Relaxed crystal structures

TlSbSe2 (P21/m), relaxed in r2SCAN:
{"group": "P2_1/m", "cell": {"a": 7.36, "b": 4.181, "c": 7.97, "beta": 107.9}, "sites": [["Tl", "2e", 0.2466, 0.25, 0.5], ["Sb", "2e", 0.7525, 0.25, 0.9825], ["Se", "2e", 0.003, 0.25, 0.7927], ["Se", "2e", 0.4745, 0.25, 0.2187]]}

TlSbSe2 (C2/m), relaxed in r2SCAN:
{"group": "I2/m", "cell": {"a": 12.301, "b": 4.132, "c": 9.161, "beta": 92.3}, "sites": [["Tl", "4i", 0.3917, 0, 0.871], ["Sb", "4i", 0.3563, 0, 0.3915], ["Se", "4i", 0.1468, 0, 0.3499], ["Se", "4i", 0.1459, 0, 0.9029]]}

TlSbSe2 (P-1), relaxed in r2SCAN:
{"group": "P-1", "cell": {"a": 4.47, "b": 8.839, "c": 7.357, "alpha": 57.21, "beta": 79.69, "gamma": 90.1}, "sites": [["Tl", "2i", 0.684, 0.4841, 0.2748], ["Sb", "2i", 0.7892, 0.0107, 0.2458], ["Se", "2i", 0.8325, 0.2034, 0.8029], ["Se", "2i", 0.8293, 0.7613, 0.7607]]}

TlSbS2 (P-1), relaxed in r2SCAN:
{"group": "P-1", "cell": {"a": 4.415, "b": 8.503, "c": 7.086, "alpha": 57.28, "beta": 79.07, "gamma": 90.31}, "sites": [["Tl", "2i", 0.6752, 0.4796, 0.2761], ["Sb", "2i", 0.797, 0.0082, 0.247], ["S", "2i", 0.8431, 0.198, 0.8105], ["S", "2i", 0.8458, 0.7634, 0.764]]}

TlSbS2 (P-1), relaxed in r2SCAN:
{"group": "P-1", "cell": {"a": 6.016, "b": 6.766, "c": 11.852, "alpha": 104.86, "beta": 90.01, "gamma": 106.34}, "sites": [["Tl", "2i", 0.149, 0.2941, 0.1714], ["Tl", "2i", 0.645, 0.2876, 0.4207], ["Sb", "2i", 0.0584, 0.2038, 0.6689], ["Sb", "2i", 0.565, 0.2067, 0.9037], ["S", "2i", 0.4747, 0.2071, 0.6821], ["S", "2i", 0.9827, 0.2116, 0.8833], ["S", "2i", 0.6147, 0.1735, 0.1406], ["S", "2i", 0.1183, 0.174, 0.4057]]}

TlSbS2 (P21/c), relaxed in r2SCAN:
{"group": "P2_1/n", "cell": {"a": 8.527, "b": 4.328, "c": 11.858, "beta": 92.99}, "sites": [["Tl", "4e", 0.6404, 0.5857, 0.1071], ["Sb", "4e", 0.1217, 0.6876, 0.1378], ["S", "4e", 0.3544, 0.0576, 0.1558], ["S", "4e", 0.9012, 0.0415, 0.1463]]}

TlSbSe2 (P21/c), relaxed in r2SCAN:
{"group": "P2_1/n", "cell": {"a": 8.863, "b": 4.426, "c": 12.189, "beta": 94.13}, "sites": [["Tl", "4e", 0.6332, 0.592, 0.1106], ["Sb", "4e", 0.1175, 0.6825, 0.1355], ["Se", "4e", 0.3541, 0.0681, 0.1507], ["Se", "4e", 0.8937, 0.0593, 0.1386]]}

TlSbTeSe (P21/c), relaxed in r2SCAN:
{"group": "P2_1/n", "cell": {"a": 9.137, "b": 4.575, "c": 12.435, "beta": 94.09}, "sites": [["Tl", "4e", 0.6441, 0.5623, 0.1149], ["Sb", "4e", 0.1035, 0.6624, 0.134], ["Te", "4e", 0.3557, 0.0487, 0.1399], ["Se", "4e", 0.8898, 0.0329, 0.1386]]}
